Relaxed surfaces of Ag3Au5In (C2/m)

Miller indices refer to the conventional cell with roughly a = 5.1 Å, b = 8.8 Å, c = 14.4 Å, beta = 96.8°. A slab's termination, or an adsorbate's site, needn't be the most stable one. Unless it was free, the lattice is the bulk crystal's, which may come from another functional.

A (001) slab (6 Ag, 10 Au and 2 In atoms), relaxed in RPBE with the first 6 atoms held:
18
Lattice="5.1812 0 0 2.5906 4.5104 0 0 0 26.6013" pbc="T T F"
In 0.606 0 12.095
Ag 3.204 1.497 12.062
Ag 5.795 3.013 12.062
Au 4.052 0 14.497
Au 1.471 1.511 14.505
Au 4.062 2.999 14.505
Ag 4.145 0 7.184
Au 1.551 1.508 7.266
Au 4.142 3.002 7.266
Ag 2.425 0 9.624
Au 4.982 1.494 9.681
Au 2.391 3.017 9.681
Au 0.602 0 16.954
Au 3.194 1.498 16.954
Au 5.785 3.013 16.954
Ag 1.453 1.505 19.392
Ag 4.044 3.005 19.392
In 4.037 0 19.538

A (001) slab with OH added as an adsorbate (6 Ag, 10 Au, 1 H, 2 In and 1 O atoms), relaxed in RPBE with the first 12 atoms held:
20
Lattice="5.1812 0 0 2.5906 4.5104 0 0 0 26.6013" pbc="T T F"
Ag 4.145 0 5.934
Au 1.551 1.508 6.016
Au 4.142 3.002 6.016
Ag 2.425 0 8.374
Au 4.982 1.494 8.431
Au 2.391 3.017 8.431
In 0.606 0 10.845
Ag 3.204 1.497 10.812
Ag 5.795 3.013 10.812
Au 4.052 0 13.247
Au 1.471 1.511 13.255
Au 4.062 2.999 13.255
Au 0.604 0.02 15.66
Au 5.804 2.991 15.698
Au 3.184 1.433 15.775
Ag 4.054 3.09 17.984
Ag 1.348 1.607 18.17
In 4.122 0.003 18.617
O 2.779 0.952 20.045
H 2.307 0.295 20.587

A (001) slab with OH added as an adsorbate (6 Ag, 10 Au, 1 H, 2 In and 1 O atoms), relaxed in RPBE with the first 12 atoms held:
20
Lattice="5.1812 0 0 2.5906 4.5104 0 0 0 26.6013" pbc="T T F"
Ag 4.145 0 5.934
Au 1.551 1.508 6.016
Au 4.142 3.002 6.016
Ag 2.425 0 8.374
Au 4.982 1.494 8.431
Au 2.391 3.017 8.431
In 0.606 0 10.845
Ag 3.204 1.497 10.812
Ag 5.795 3.013 10.812
Au 4.052 0 13.247
Au 1.471 1.511 13.255
Au 4.062 2.999 13.255
Au 3.222 1.506 15.68
Au 5.812 3.005 15.68
Au 0.6 0 15.765
Ag 1.564 1.62 18.084
Ag 4.155 2.89 18.084
In 3.977 0 18.342
O 0.572 0 19.681
H 0.499 0 20.651

A (001) slab with OH added as an adsorbate (6 Ag, 10 Au, 1 H, 2 In and 1 O atoms), relaxed in RPBE with the first 12 atoms held:
20
Lattice="5.1812 0 0 2.5906 4.5104 0 0 0 26.6013" pbc="T T F"
Ag 4.145 0 5.934
Au 1.551 1.508 6.016
Au 4.142 3.002 6.016
Ag 2.425 0 8.374
Au 4.982 1.494 8.431
Au 2.391 3.017 8.431
In 0.606 0 10.845
Ag 3.204 1.497 10.812
Ag 5.795 3.013 10.812
Au 4.052 0 13.247
Au 1.471 1.511 13.255
Au 4.062 2.999 13.255
Au 0.641 0.021 15.712
Au 3.22 1.495 15.663
Au 5.889 3.025 15.757
Ag 4.042 2.964 17.982
Ag 1.469 1.35 18.177
In 4.056 0.063 18.624
O 6.665 2.919 20.042
H 5.83 2.85 20.539

A (001) slab with OH added as an adsorbate (6 Ag, 10 Au, 1 H, 2 In and 1 O atoms), relaxed in RPBE with the first 12 atoms held:
20
Lattice="5.1812 0 0 2.5906 4.5104 0 0 0 26.6013" pbc="T T F"
Ag 4.145 0 5.934
Au 1.551 1.508 6.016
Au 4.142 3.002 6.016
Ag 2.425 0 8.374
Au 4.982 1.494 8.431
Au 2.391 3.017 8.431
In 0.606 0 10.845
Ag 3.204 1.497 10.812
Ag 5.795 3.013 10.812
Au 4.052 0 13.247
Au 1.471 1.511 13.255
Au 4.062 2.999 13.255
Au 0.617 0 15.738
Au 3.222 1.512 15.715
Au 5.812 2.998 15.715
Ag 1.512 1.503 18.125
Ag 4.103 3.007 18.125
In 4.028 0 19.12
O 4.632 0 21.085
H 3.898 0 21.724
